Relaxed structures: amorphous SiO2/HfO2 with an oxide layer of 75% Sc and 25% Eu

Each slab has the added oxide between SiO2 below and HfO2 above. Learned potentials melted, quenched and relaxed it. DFT then relaxed only its middle, for up to 12 steps.

A slab (Eu2Hf24O108Sc6Si24), relaxed in r2SCAN:
164
Lattice="10.5 0 0 0 10.5 0 0 0 29" pbc="T T F"
O 6.786 10.088 5.321
O 1.712 0.873 5.449
O 9.535 0.22 5.526
O 4.285 0.281 5.514
O 4.627 8.132 5.58
O 4.343 5.45 5.828
O 7.779 2.079 5.88
O 3.583 2.873 5.873
O 2.183 6.984 5.896
Si 5.308 9.598 5.931
Si 8.001 0.454 6.059
Si 3.167 1.306 6.082
O 9.868 6.897 6.205
Si 0.483 0.132 6.261
Si 3.774 6.914 6.292
O 8.024 4.979 6.472
O 0.832 9.074 6.534
Si 4.42 4.039 6.656
Si 0.841 7.464 6.683
Si 7.532 3.424 6.804
O 5.934 3.531 6.862
Si 8.569 6.41 7.094
O 7.524 7.674 7.336
O 5.565 9.463 7.528
O 7.997 10.326 7.588
O 0.487 0.898 7.708
O 3.092 1.121 7.687
O 3.866 6.94 7.936
Si 7.041 9.083 8.09
O 8.294 2.97 8.155
O 3.903 4.361 8.17
O 1.005 6.893 8.207
O 9.058 6.115 8.605
Si 1.804 0.98 8.652
Si 3.947 5.738 9.043
Si 10.345 6.842 9.353
O 1.713 2.327 9.556
O 6.989 8.869 9.631
O 1.554 10.258 9.684
Si 8.413 2.941 9.773
O 5.339 5.681 9.909
O 10.254 8.364 9.891
O 2.784 5.889 10.097
O 9.899 3.384 10.226
O 7.23 3.9 10.299
O 8.182 1.545 10.571
O 0.274 6.006 10.659
Si 0.811 2.827 10.803
Si 0.575 9.487 10.766
Si 5.928 4.578 10.93
Si 6.495 8.751 11.149
Si 1.718 5.595 11.245
O 4.745 3.524 11.354
O 4.939 8.608 11.421
O 9.755 10.166 11.492
O 1.62 4.019 11.555
O 7.475 7.561 11.691
Si 8.404 0.471 11.761
O 7.031 10.123 11.818
O 1.646 9.147 11.925
O 0.666 1.742 11.987
O 3.666 1.056 12.064
O 6.47 5.21 12.344
Si 4.45 2.401 12.493
O 2.19 6.357 12.557
Sc 3.519 9.344 12.589
Si 7.188 6.629 12.953
O 5.955 2.217 13.143
O 8.23 1.012 13.357
Hf 1.968 1.427 13.47
O 3.427 2.883 13.721
O 8.425 6.052 13.792
O 6.072 7.223 13.906
Si 6.669 1.002 14.065
Si 2.304 6.775 14.118
Eu 7.242 3.985 14.258
O 3.444 7.952 14.271
O 2.756 10.389 14.299
O 5.569 10.382 14.293
O 0.867 7.127 14.697
O 3.23 5.566 14.819
O 9.227 3.862 14.986
O 1.2 2.081 15.173
Sc 9.94 5.834 15.282
O 7.068 1.803 15.436
Hf 4.914 6.634 15.401
Sc 2.543 3.686 15.552
O 6.191 5.075 15.748
Sc 4.151 9.891 15.734
Eu 9.363 1.971 15.933
O 1.049 4.783 15.93
O 5.255 8.367 16.238
O 9.938 6.354 17.268
O 5.145 0.095 17.414
O 10.456 0.054 17.398
O 4.625 6.163 17.389
O 2.58 10.291 17.472
O 10.472 3.1 17.647
O 2.538 3.211 17.55
O 5.232 3.228 17.607
O 7.839 3.153 17.569
O 7.745 10.437 17.596
O 7.307 6.827 17.724
O 2.096 6.836 17.762
Sc 6.461 8.736 17.849
Hf 6.28 4.999 17.892
Hf 1.009 5.079 17.942
Sc 1.21 8.66 17.887
Hf 1.217 1.501 18.049
Hf 6.431 1.593 17.962
Hf 8.861 6.766 19.037
O 10.108 8.466 19.028
Hf 3.672 6.744 19.092
O 4.861 8.479 19.081
Hf 3.855 10.267 19.127
Hf 9.076 10.259 19.107
Hf 3.881 3.294 19.171
Hf 9.071 3.262 19.196
O 4.986 1.52 19.449
O 10.132 5.04 19.403
O 10.248 1.467 19.485
O 2.402 4.96 19.533
O 4.95 5.017 19.48
O 7.64 4.955 19.517
O 2.467 1.493 19.587
O 7.679 1.556 19.599
O 2.392 8.648 19.574
O 7.69 8.6 19.585
O 3.553 3.276 21.235
O 8.804 3.272 21.232
O 3.554 6.774 21.234
O 8.803 6.771 21.232
O 3.553 10.273 21.235
O 8.803 10.27 21.233
O 1.025 3.272 21.431
O 6.276 3.271 21.429
O 1.026 6.773 21.429
O 6.274 6.771 21.428
O 1.025 10.274 21.43
O 6.274 10.271 21.428
Hf 2.138 1.523 21.718
Hf 7.388 1.521 21.714
Hf 2.138 5.024 21.718
Hf 7.389 5.021 21.715
Hf 2.139 8.524 21.717
Hf 7.388 8.522 21.715
Hf 4.803 3.271 22.82
Hf 10.051 3.271 22.818
Hf 4.802 6.771 22.818
Hf 10.05 6.771 22.818
Hf 4.802 10.271 22.819
Hf 10.052 10.27 22.819
O 0.696 1.521 23.242
O 3.504 1.525 23.193
O 5.947 1.521 23.241
O 8.754 1.524 23.19
O 0.695 5.022 23.24
O 3.504 5.028 23.194
O 5.947 5.02 23.24
O 8.754 5.023 23.191
O 0.696 8.522 23.242
O 3.505 8.524 23.193
O 5.947 8.521 23.238
O 8.754 8.522 23.19

A slab (Eu2Hf24O108Sc6Si24), relaxed in r2SCAN:
164
Lattice="10.5 0 0 0 10.5 0 0 0 29" pbc="T T F"
O 10.209 9.089 5.429
O 7.659 10.104 5.419
O 9.969 1.146 5.516
O 5.818 1.536 5.534
O 5.078 9.391 5.494
O 4.571 6.675 5.61
O 2.568 8.235 5.629
O 1.618 2.688 5.779
Si 9.177 10.267 5.949
Si 6.171 0 5.995
O 4.926 4.071 5.981
O 2.42 5.132 6.02
Si 4.148 8.184 6.083
Si 1.2 8.951 6.143
O 7.561 3.459 6.168
O 1.77 10.483 6.155
Si 0.911 1.338 6.285
Si 6.017 2.934 6.373
Si 4.015 5.354 6.398
Si 1.333 4.062 6.614
O 10.188 4.301 6.621
Si 8.727 3.839 7.258
O 0.701 8.116 7.447
O 6.209 0.022 7.625
O 9.097 10.41 7.589
O 4.386 8.223 7.706
O 0.667 1.459 7.885
O 5.759 2.565 7.944
O 4.184 5.686 8.007
O 1.819 3.884 8.135
O 8.077 5.046 8.119
O 8.884 2.545 8.231
Si 9.695 1.157 8.475
Si 5.887 1.155 8.735
Si 4.749 7.035 8.766
O 6.361 6.863 8.976
Si 0.97 7.788 8.982
O 1.645 6.321 9.146
Si 7.272 5.6 9.405
Si 1.425 4.682 9.501
O 9.935 7.624 9.579
O 1.76 8.967 9.696
O 4.682 0.618 9.766
O 7.071 1.38 9.822
O 9.647 0.755 10.007
O 10.467 4.263 10.018
O 6.178 4.57 9.999
O 4.079 7.384 10.189
Sc 3.395 9.296 10.59
O 2.446 4.544 10.735
O 8.221 5.973 10.823
Si 8.321 1.22 10.867
Si 9.686 7.046 11.059
O 4.713 2.808 11.23
Si 4.441 1.245 11.343
Si 5.525 4.16 11.413
Sc 2.575 6.363 11.515
O 2.968 0.62 11.579
O 8.763 2.499 11.689
O 0.551 6.494 11.662
O 7.915 10.434 11.738
Sc 10.329 3.669 11.961
O 8.961 8.077 12.026
O 4.553 5.267 12.128
O 6.776 4.178 12.441
O 2.804 8.532 12.369
O 5.413 0.595 12.455
Si 7.8 5.427 12.553
Si 8.738 9.511 12.75
O 9.23 5.021 13.035
O 1.194 2.641 13.065
Sc 1.724 10.134 13.118
O 10.214 10.104 13.115
O 7.012 6.674 13.21
O 2.71 5.937 13.6
Si 4.078 5.056 13.722
O 3.931 3.52 14.095
O 7.967 9.387 14.16
O 5.132 8.393 14.343
Hf 5.239 10.417 14.312
O 3.338 0.577 14.437
Hf 2.296 2.445 14.587
Si 6.18 7.095 14.559
Sc 2.97 7.718 14.577
O 5.083 5.867 14.706
O 1.462 8.966 14.734
O 0.618 1.249 15.45
Eu 9.863 9.475 15.477
O 7.134 7.211 15.815
O 6.05 0.534 15.918
O 1.811 3.693 16.008
O 9.033 3.361 16.141
Si 9.91 2.016 16.268
O 8.85 0.797 16.436
O 2.996 7.246 16.435
Hf 7.718 4.084 17.512
O 8.541 9.032 17.497
Hf 7.171 0.224 17.559
O 8.838 5.824 17.593
O 0.621 9.119 17.628
O 0.238 2.173 17.727
O 6.255 5.532 17.72
O 6.011 8.96 17.704
O 6.825 2.284 17.824
Hf 7.391 7.341 17.826
Hf 1.907 3.799 17.938
Sc 1.746 0.406 17.969
O 1.116 5.751 18.001
O 2.909 1.967 18.057
Hf 2.103 7.619 18.076
O 3.124 9.558 18.432
O 3.669 4.365 18.607
Eu 4.889 2.293 19.073
O 8.652 0.44 19.23
O 8.797 3.846 19.166
Hf 10.031 5.744 19.242
Hf 9.803 9.141 19.237
Hf 4.994 5.628 19.301
O 3.657 7.205 19.27
Hf 4.83 8.986 19.283
Hf 9.732 2.09 19.476
O 8.78 7.428 19.466
O 5.854 0.278 19.569
O 0.717 0.433 19.738
O 6.158 7.375 19.722
O 0.775 3.812 19.752
O 0.757 7.524 19.78
O 6.064 4.002 19.864
O 4.866 2.156 21.407
O 10.115 2.154 21.402
O 4.869 5.655 21.406
O 10.12 5.657 21.405
O 4.869 9.158 21.407
O 10.118 9.159 21.405
O 2.143 2.156 21.605
O 7.394 2.155 21.602
O 2.147 5.654 21.603
O 7.396 5.655 21.6
O 2.146 9.156 21.603
O 7.395 9.156 21.609
Hf 1.033 0.405 21.888
Hf 6.283 0.405 21.892
Hf 1.033 3.905 21.889
Hf 6.282 3.905 21.889
Hf 1.035 7.405 21.889
Hf 6.284 7.405 21.891
Hf 3.618 2.155 22.994
Hf 8.87 2.154 22.99
Hf 3.621 5.654 22.993
Hf 8.869 5.654 22.99
Hf 3.62 9.156 22.992
Hf 8.873 9.154 22.994
O 2.475 0.406 23.416
O 4.916 0.407 23.364
O 7.727 0.407 23.418
O 10.168 0.406 23.362
O 2.474 3.906 23.418
O 4.916 3.904 23.363
O 7.724 3.905 23.413
O 10.165 3.905 23.36
O 2.476 7.406 23.415
O 4.917 7.404 23.363
O 7.726 7.403 23.417
O 10.167 7.407 23.361

A slab (Eu2Hf24O108Sc6Si24), relaxed in r2SCAN:
164
Lattice="10.5 0 0 0 10.5 0 0 0 29" pbc="T T F"
O 7.376 3.233 5.055
O 6.539 0.26 5.463
Si 7.037 1.801 5.84
O 9.09 5.178 5.955
O 6.461 5.6 6.009
Si 7.638 4.477 6.096
O 8.537 1.467 6.368
O 10.352 9.984 6.425
O 4.227 7.091 6.469
O 6.605 8.215 6.528
O 0.634 2.072 6.648
O 5.668 2.308 6.58
O 10.481 7.232 6.683
Si 6.073 9.755 6.68
Si 5.798 6.813 6.838
O 4.453 9.65 6.817
Si 9.944 0.983 6.954
O 3.15 3.108 7.045
O 2.06 8.692 6.95
O 0.946 4.693 7.057
Si 10.15 5.696 7.08
Si 0.469 8.68 7.2
Si 3.575 8.362 7.287
Si 1.544 3.213 7.386
O 7.687 3.846 7.594
Si 4.573 2.698 7.706
O 6.627 10.364 8.095
O 5.784 6.479 8.445
O 9.738 0.863 8.555
O 5.279 3.87 8.62
O 9.519 5.755 8.574
O 4.537 1.378 8.662
O 0.088 8.867 8.782
O 3.736 7.984 8.876
O 1.504 2.949 8.974
Si 6.876 3.673 8.978
Si 5.978 0.838 9.227
O 6.981 2.12 9.459
Si 4.548 6.711 9.54
Si 10.27 10.304 9.662
O 3.489 5.54 9.871
Si 9.262 4.921 9.952
O 7.614 4.587 10.114
O 9.898 3.454 10.243
O 0.755 0.91 10.427
Si 0.828 2.571 10.371
O 5.901 0.097 10.656
O 5.261 7.121 10.922
O 9.347 9.819 10.918
O 9.52 5.949 11.141
Sc 3.321 4.322 11.431
O 1.706 3.149 11.552
O 5.106 3.695 11.738
O 3.697 0.803 11.976
Si 5.218 0.237 12.107
Eu 6.948 4.189 12.537
Si 9.688 9.533 12.496
Si 9.684 6.389 12.684
Sc 4.692 7.309 12.733
O 9.389 7.973 12.765
O 4.872 9.329 12.841
O 0.705 10.042 12.828
O 3.297 5.666 13.063
O 0.719 6.139 13.085
O 2.625 8.068 13.074
O 6.149 1.073 13.159
Hf 2.702 10.103 13.159
O 6.247 6.127 13.484
O 8.73 5.508 13.609
Si 2.134 6.621 13.636
O 8.887 10.383 13.636
O 2.034 1.362 14.17
Sc 10.452 1.273 14.274
O 10.008 3.053 14.277
O 7.048 3.01 14.605
Si 6.08 1.712 14.671
O 4.558 2.243 14.956
Si 6.318 6.787 14.969
O 3.646 10.294 15.035
O 4.758 7.36 15.071
O 7.062 8.247 15.201
Si 3.214 1.395 15.273
O 1.978 6.766 15.267
Eu 8.817 4.291 15.455
O 10.402 8.597 15.558
Sc 8.649 9.587 15.581
O 6.408 0.538 15.886
Sc 5.23 9.114 15.97
O 9.701 0.832 16.093
O 6.733 5.745 16.14
Si 0.668 7.309 16.067
O 10.124 6.063 16.248
O 2.66 1.784 16.718
O 1.242 7.418 17.645
O 4.151 9.736 17.649
O 4.725 7.072 17.847
O 6.377 8.89 17.81
O 8.54 9.768 17.804
O 8.552 4.476 17.87
Hf 6.602 0.414 18.036
O 4.6 4.629 17.983
Sc 9.929 0.672 18.087
O 1.324 4.853 18.053
O 8.198 6.983 18.107
O 1.271 10.215 18.116
Hf 6.425 5.95 18.167
Hf 3.026 6.039 18.261
Hf 9.961 6.014 18.294
Hf 3.026 0.709 18.351
O 5.092 1.662 18.567
O 7.973 1.737 18.553
O 10.333 2.369 19.183
Hf 4.812 8.556 19.348
Hf 8.152 8.533 19.416
Hf 4.655 3.391 19.484
Hf 8.489 3.36 19.484
Hf 1.182 8.765 19.512
O 2.85 2.34 19.566
Hf 1.306 3.583 19.57
O 2.934 7.514 19.571
O 10.061 7.513 19.642
O 6.571 4.384 19.749
O 6.411 7.287 19.805
O 6.531 10.044 19.943
O 3.072 4.842 19.985
O 10.025 4.773 20.005
O 3.059 9.982 20.028
O 9.983 9.992 19.995
O 1.281 3.56 21.613
O 4.775 3.561 21.611
O 8.278 3.565 21.607
O 1.276 8.811 21.61
O 4.784 8.812 21.608
O 8.275 8.813 21.61
O 1.277 0.836 21.809
O 4.781 0.836 21.803
O 8.279 0.841 21.794
O 1.281 6.086 21.805
O 4.779 6.088 21.801
O 8.278 6.088 21.802
Hf 3.029 4.971 22.097
Hf 6.527 4.973 22.092
Hf 10.028 4.974 22.093
Hf 3.028 10.223 22.093
Hf 6.531 10.221 22.092
Hf 10.026 10.223 22.093
Hf 1.278 2.309 23.197
Hf 4.78 2.305 23.194
Hf 8.278 2.307 23.189
Hf 1.279 7.557 23.193
Hf 4.78 7.557 23.192
Hf 8.277 7.558 23.194
O 3.03 1.158 23.62
O 6.533 1.156 23.617
O 10.024 1.159 23.62
O 3.028 3.599 23.571
O 6.527 3.598 23.563
O 10.027 3.601 23.564
O 3.03 6.409 23.62
O 6.527 6.407 23.619
O 10.028 6.409 23.619
O 6.528 8.849 23.568
O 3.029 8.85 23.561
O 10.023 8.85 23.565

A slab (Eu2Hf24O108Sc6Si24), relaxed in r2SCAN:
164
Lattice="10.5 0 0 0 10.5 0 0 0 29" pbc="T T F"
O 6.931 1.698 5.262
O 6.355 4.455 5.492
O 7.755 9.486 5.486
O 8.863 3.273 5.611
O 6.727 7.056 5.761
O 9.401 7.14 5.849
Si 7.271 3.165 5.906
Si 6.895 0.259 6.064
O 0.881 2.665 6.099
Si 8.002 7.991 6.148
O 5.298 10.439 6.066
O 4.234 6.1 6.176
Si 5.842 5.8 6.307
O 1.516 6.285 6.315
O 3.029 1.208 6.684
Si 10.006 3.238 6.748
O 3.01 3.944 6.706
Si 2.876 5.554 6.9
Si 10.464 6.344 6.855
Si 2.219 2.569 7.018
O 10.113 4.796 7.194
Si 4.367 0.51 7.269
O 7.133 3.147 7.519
O 7.339 0.576 7.622
O 8.03 8.326 7.733
O 6.109 5.636 7.894
O 9.803 2.257 8.067
O 5.075 1.674 8.172
O 4.183 9.731 8.232
O 10.271 7.116 8.279
Si 6.678 1.872 8.389
O 2.779 5.827 8.5
O 1.797 2.549 8.598
Si 8.895 7.682 8.937
O 4.898 7.732 9.208
O 2.034 8.729 9.236
Si 0.382 2.054 9.275
Si 5.996 6.525 9.276
Si 3.684 8.814 9.439
O 0.549 0.479 9.612
O 7.596 6.877 9.666
O 7.339 2.004 9.833
Si 3.496 5.139 9.914
O 9.67 8.777 9.863
Si 0.703 9.4 9.973
O 3.853 3.495 10.056
O 5.084 5.575 10.246
O 10.399 2.94 10.561
O 3.855 9.312 10.98
O 2.451 5.527 11.053
Si 7.374 1.808 11.414
Si 4.343 2.775 11.421
O 3.696 1.307 11.518
O 1.05 9.247 11.524
O 9.09 5.173 11.709
O 7.72 0.269 11.76
O 5.936 2.469 11.863
Si 9.745 3.715 11.872
O 6.946 8.056 12.227
Si 4.001 10.354 12.19
O 8.417 2.712 12.31
O 3.924 3.812 12.608
Si 7.111 9.559 12.692
Sc 8.1 6.544 12.849
Si 0.453 8.538 12.837
O 5.537 10.144 12.775
Sc 1.822 5.357 12.895
O 0.896 7.019 13.019
O 9.316 8.59 13.038
O 0.326 3.749 13.085
O 6.304 5.172 13.102
Si 4.744 4.937 13.486
O 3.369 10.297 13.667
O 3.631 6.031 13.844
O 0.824 9.635 13.969
Sc 6.75 3.243 14.115
O 7.406 9.865 14.315
O 5.555 1.761 14.742
O 8.586 6.552 14.794
O 2.24 2.377 14.939
O 4.994 4.171 14.935
Hf 9.438 9.646 14.957
Hf 5.245 10.247 14.959
Sc 1.94 0.391 15.105
O 10.345 0.844 15.42
Eu 10.442 3.121 15.486
O 8 3.536 15.541
O 0.345 5.297 15.627
O 4.576 8.498 15.598
O 0.087 8.057 15.69
Si 9.876 6.567 15.778
Hf 3.931 2.589 16.009
O 3.763 0.488 16.131
Eu 4.376 6.2 16.171
O 3.227 4.293 16.914
O 8.897 9.486 16.902
O 5.856 10.193 17.223
O 6.074 5.133 17.338
O 2.774 7.344 17.257
O 5.718 2.433 17.42
O 9.447 6.732 17.396
Hf 7.372 3.611 17.542
O 1.993 9.793 17.505
O 2.349 2.084 17.609
O 9.285 2.699 17.592
Hf 4.002 9.116 17.552
Sc 0.22 8.811 17.699
O 5.624 7.623 17.778
Sc 7.306 8.967 17.971
Hf 2.584 3.765 18.742
O 4.002 0.111 19.021
Hf 2.032 0.766 19.045
Hf 5.749 1.158 18.963
O 7.897 5.049 19.029
O 0.997 5.153 18.985
O 0.114 10.459 18.966
O 7.57 0.11 19.114
Hf 9.23 1.386 19.082
Hf 6.065 6.189 19.063
Hf 2.453 6.768 19.097
O 3.924 5.396 19.173
Hf 9.641 5.999 19.201
O 7.419 2.556 19.47
O 7.603 7.606 19.523
O 0.516 7.694 19.456
O 0.73 2.44 19.585
O 4.006 2.627 19.605
O 3.852 8.088 19.568
O 2.304 1.345 21.175
O 5.807 1.345 21.174
O 9.302 1.339 21.172
O 2.299 6.593 21.173
O 5.805 6.596 21.17
O 9.308 6.589 21.171
O 2.305 3.87 21.363
O 5.804 3.871 21.361
O 9.304 3.865 21.367
O 2.305 9.12 21.364
O 5.804 9.122 21.362
O 9.306 9.116 21.363
Hf 0.555 2.751 21.655
Hf 4.054 2.754 21.656
Hf 7.553 2.752 21.657
Hf 0.554 8 21.657
Hf 4.053 8.005 21.653
Hf 7.553 8.003 21.651
Hf 2.305 0.087 22.756
Hf 5.805 0.088 22.755
Hf 9.304 0.085 22.755
Hf 2.304 5.337 22.755
Hf 5.804 5.338 22.752
Hf 9.305 5.337 22.755
O 0.552 1.377 23.127
O 4.055 1.379 23.126
O 7.555 1.379 23.131
O 0.552 6.627 23.131
O 4.053 6.629 23.123
O 7.554 6.63 23.123
O 0.556 4.186 23.181
O 4.055 4.189 23.181
O 7.551 4.189 23.181
O 0.555 9.436 23.183
O 4.056 9.437 23.183
O 7.553 9.437 23.178

A slab (Eu2Hf24O108Sc6Si24), relaxed in r2SCAN:
164
Lattice="10.5 0 0 0 10.5 0 0 0 29" pbc="T T F"
O 0.493 5.216 5.17
O 2.573 7.153 5.358
O 10.473 7.84 5.613
O 10.097 2.412 5.774
Si 1.056 6.641 5.796
O 5.292 7.533 5.878
O 3.752 9.564 5.91
O 7.954 8.522 6.024
Si 0.107 3.94 6.162
O 7.368 5.939 6.238
Si 3.743 7.962 6.21
O 5.491 1.182 6.377
Si 6.806 7.455 6.494
O 10.063 10.273 6.5
O 2.925 1.389 6.649
Si 9.496 8.738 6.566
Si 4.159 0.345 6.802
O 8.011 1.134 6.91
Si 9.605 1.288 6.882
O 1.523 3.655 6.866
O 6.892 3.44 7.031
O 9.396 4.462 7.1
Si 6.64 1.864 7.308
Si 7.82 4.749 7.263
O 1.114 6.364 7.388
Si 2.595 2.684 7.54
O 3.295 7.754 7.775
O 3.906 3.559 7.859
O 6.683 7.696 8.105
O 9.544 8.254 8.127
O 5.128 5.672 8.327
O 4.412 10.347 8.339
O 10.08 1.79 8.376
Si 2.109 6.927 8.52
O 7.615 5.301 8.782
O 6.284 1.548 8.873
O 2.072 2.208 8.976
Si 4.027 4.717 8.98
Si 6.416 6.373 8.99
O 0.937 10.2 9.014
Si 0.784 1.281 9.303
O 2.703 5.602 9.258
Si 0.044 8.845 9.319
Si 5.344 0.367 9.578
O 1.225 7.754 9.585
O 6.303 9.666 10.209
O 4.629 4.273 10.432
O 6.178 6.955 10.46
O 9.65 9.208 10.59
O 4.346 0.763 10.772
O 0.377 1.599 10.836
Si 5.967 8.389 11.2
O 4.5 8.52 11.826
Si 5.082 4.339 11.996
O 2.205 3.131 12.085
Si 1.125 1.941 12.204
Sc 8.95 9.047 12.335
O 6.459 5.069 12.39
O 7.063 8.33 12.443
Sc 3.829 10.259 12.36
O 5.201 2.804 12.497
O 1.097 5.563 12.623
O 9.451 7.208 12.621
O 1.766 0.48 12.704
O 3.809 5.004 12.881
Si 2.266 4.488 13.002
O 0.105 2.422 13.339
Si 10.351 6.194 13.464
Sc 7.31 6.421 13.594
O 5 0.527 13.73
Si 5.713 1.958 13.781
Sc 8.849 3.145 13.76
O 7.357 1.849 13.868
O 9.178 5.14 13.893
O 10.161 9.706 13.942
O 2.272 8.919 14.116
Si 1.211 10.233 14.137
O 1.988 4.179 14.575
O 0.469 7.019 14.776
O 6.051 5.752 15.078
O 1.349 0.909 15.189
O 5.46 2.801 15.166
O 8.085 7.477 15.301
Si 1.789 7.86 15.335
O 9.353 2.84 15.62
Hf 0.951 2.799 15.706
Eu 4.207 4.51 15.899
Hf 9.43 8.785 15.88
O 2.775 6.894 16.154
O 1.055 9.06 16.21
O 2.853 2.71 16.404
O 8.372 10.354 16.384
Eu 7.279 2.411 16.458
Sc 6.818 6.417 16.73
O 0.721 3.805 17.481
O 7.495 4.557 17.484
O 4.916 5.937 17.708
O 9.253 8.282 17.785
O 1.133 1.095 17.936
O 4.945 3.163 17.921
O 6.609 8.149 17.889
O 6.816 1.073 18.108
Hf 2.198 9.831 18.176
Hf 7.753 9.776 18.24
Hf 2.824 2.539 18.334
O 1.383 7.99 18.288
Hf 2.905 6.694 18.382
O 3.834 8.55 18.529
O 3.74 0.683 18.553
O 2.817 4.635 18.604
Hf 0.624 4.5 19.323
Hf 8.036 4.521 19.345
O 9.532 5.832 19.267
O 9.43 3.034 19.433
Hf 5.396 1.398 19.484
Hf 4.843 4.562 19.532
Sc 10.358 7.775 19.483
Hf 5.458 7.871 19.495
O 9.184 10.219 19.534
Hf 10.451 1.22 19.581
O 6.701 6.088 19.925
O 6.327 9.8 19.926
O 1.429 2.734 19.995
O 6.642 3.102 19.995
O 1.428 6.286 19.969
O 4.088 6.431 20.029
O 1.385 10.014 19.959
O 4.02 2.81 20.12
O 0.2 1.093 21.611
O 5.449 1.095 21.615
O 0.201 4.594 21.607
O 5.449 4.599 21.617
O 0.198 8.093 21.608
O 5.449 8.095 21.618
O 2.729 1.092 21.815
O 7.979 1.091 21.802
O 2.73 4.591 21.811
O 7.979 4.592 21.803
O 2.729 8.094 21.813
O 7.976 8.09 21.809
Hf 1.617 2.841 22.097
Hf 6.864 2.841 22.093
Hf 1.617 6.342 22.093
Hf 6.862 6.339 22.101
Hf 1.616 9.841 22.096
Hf 6.864 9.842 22.095
Hf 4.203 1.092 23.203
Hf 9.45 1.089 23.193
Hf 4.202 4.591 23.204
Hf 9.452 4.589 23.192
Hf 4.202 8.092 23.205
Hf 9.453 8.088 23.194
O 0.247 2.844 23.567
O 3.057 2.842 23.628
O 5.499 2.845 23.569
O 8.306 2.839 23.616
O 0.248 6.339 23.564
O 3.056 6.342 23.624
O 5.499 6.343 23.579
O 8.307 6.337 23.622
O 0.248 9.838 23.567
O 3.058 9.842 23.628
O 5.501 9.844 23.574
O 8.307 9.843 23.617

A slab (Eu2Hf24O108Sc6Si24), relaxed in r2SCAN:
164
Lattice="10.5 0 0 0 10.5 0 0 0 29" pbc="T T F"
O 1.396 0.926 5.315
O 4.021 1.155 5.356
O 2.792 8.955 5.362
O 6.609 2.054 5.51
O 0.823 3.657 5.62
Si 2.76 0.124 5.775
O 9.337 1.757 5.762
O 4.261 6.503 5.812
O 4.731 3.863 5.885
Si 0.438 2.083 6.005
Si 5.057 2.26 6.043
O 1.676 6.366 6.209
Si 2.963 7.455 6.192
O 9.622 5.495 6.421
Si 7.914 2.068 6.515
Si 0.707 5.04 6.559
Si 5.08 5.308 6.61
O 6.716 5.609 6.623
O 8.079 3.522 7.219
Si 8.201 5.135 7.192
O 2.84 0.066 7.394
O 0.707 1.94 7.587
O 7.493 1.018 7.706
O 5.08 1.998 7.656
O 3.342 8.028 7.669
O 5.368 9.921 7.969
O 1.086 4.467 8.071
O 4.499 5.243 8.139
Si 3.788 9.513 8.163
Si 6.01 0.874 8.385
O 8.447 5.785 8.649
Si 0.792 3.009 8.79
O 9.898 3.628 9.611
Si 5.218 5.189 9.627
O 6.058 3.794 9.727
O 0.918 8.627 9.739
O 3.438 9.49 9.749
O 6.209 6.507 9.773
Si 9.38 5.15 9.853
O 5.882 1.14 9.952
O 1.647 2.468 10.025
O 8.579 7.902 10.079
O 0.032 6.235 10.255
Si 10.18 7.832 10.447
Si 2.333 8.716 10.636
Si 7.461 6.872 10.713
Si 6.168 2.53 10.771
O 4.303 5.221 10.927
O 8.289 5.424 11.104
O 2.679 7.28 11.223
O 7.627 2.425 11.352
O 0.234 0.807 11.558
Si 1.247 2.1 11.581
O 10.181 8.543 11.92
O 5.062 2.681 11.96
O 2.061 9.595 11.999
O 6.909 7.551 12.078
O 2.637 1.794 12.342
Si 0.515 9.893 12.337
O 0.538 3.277 12.436
Sc 3.579 6.122 12.445
Eu 8.726 3.467 12.796
Si 3.842 2.673 12.998
O 3.144 4.193 13.29
Si 7.41 8.118 13.519
O 8.039 9.62 13.489
O 0.116 10.116 13.884
O 7.002 3.714 14.089
O 8.446 7.016 14.084
O 8.847 1.585 14.232
O 10.155 4.995 14.196
O 3.586 7.334 14.266
O 4.208 2.038 14.431
Hf 1.398 3.944 14.408
O 6.091 8.318 14.414
Si 9.103 10.476 14.358
Si 9.655 6.354 15.002
O 0.359 7.359 15.24
Si 4.933 7.503 15.223
O 1.195 2.222 15.301
Eu 6.496 1.799 15.382
O 5.473 6.052 15.561
Sc 6.974 4.836 15.655
Sc 2.164 8.001 15.782
O 1.818 4.825 16.044
O 8.918 10.346 15.962
Sc 3.147 1.149 16.113
O 4.969 0.38 16.247
Sc 9.927 1.884 16.264
O 8.77 5.801 16.258
O 1.902 9.937 16.27
O 8.329 3.162 16.542
O 5.714 3.449 16.53
O 4.467 8.331 16.529
O 3.269 2.814 17.659
O 6.95 0.696 17.805
O 0.037 3.207 17.78
O 2.091 7.724 17.763
O 10.445 0.683 17.916
Hf 5.322 9.756 17.912
Hf 1.75 4.426 18.034
Hf 8.898 4.569 17.983
O 6.861 5.338 18.034
O 3.466 5.535 18.027
Sc 8.636 9.901 17.986
Hf 5.027 4.339 18.105
O 0.087 5.651 18.078
O 3.361 0.129 18.217
O 7.142 8.532 18.205
Hf 1.452 9.648 18.317
O 10.101 8.644 18.476
O 4.943 8.172 19.263
Hf 3.397 1.734 19.439
O 8.556 3.073 19.427
Hf 6.725 6.926 19.38
Hf 3.295 7.076 19.416
Hf 6.968 1.738 19.512
Hf 10.461 1.962 19.49
O 5.242 2.91 19.455
Hf 0.149 7.05 19.494
O 1.724 3.008 19.649
O 8.672 6.109 19.772
O 5.284 0.416 19.861
O 1.564 0.532 19.923
O 8.643 0.471 19.9
O 1.727 5.696 19.919
O 5.149 5.711 19.919
O 1.746 8.353 19.993
O 3.425 1.64 21.552
O 6.915 1.64 21.553
O 10.415 1.64 21.55
O 3.423 6.889 21.551
O 6.917 6.89 21.551
O 10.419 6.891 21.55
O 3.421 4.359 21.741
O 6.923 4.36 21.743
O 10.419 4.36 21.739
O 3.419 9.61 21.751
O 6.913 9.609 21.752
O 10.415 9.611 21.754
Hf 1.667 0.222 22.035
Hf 5.167 0.227 22.04
Hf 8.664 0.223 22.037
Hf 1.671 5.474 22.028
Hf 5.171 5.477 22.028
Hf 8.671 5.475 22.03
Hf 3.419 2.888 23.135
Hf 6.919 2.889 23.137
Hf 10.417 2.887 23.134
Hf 3.417 8.135 23.14
Hf 6.914 8.134 23.141
Hf 10.416 8.134 23.14
O 1.667 1.588 23.507
O 5.168 1.592 23.516
O 8.664 1.589 23.509
O 1.667 6.835 23.506
O 5.168 6.837 23.51
O 8.668 6.837 23.508
O 1.668 4.03 23.553
O 5.17 4.035 23.555
O 8.672 4.032 23.559
O 1.667 9.278 23.562
O 5.164 9.281 23.569
O 8.663 9.278 23.564
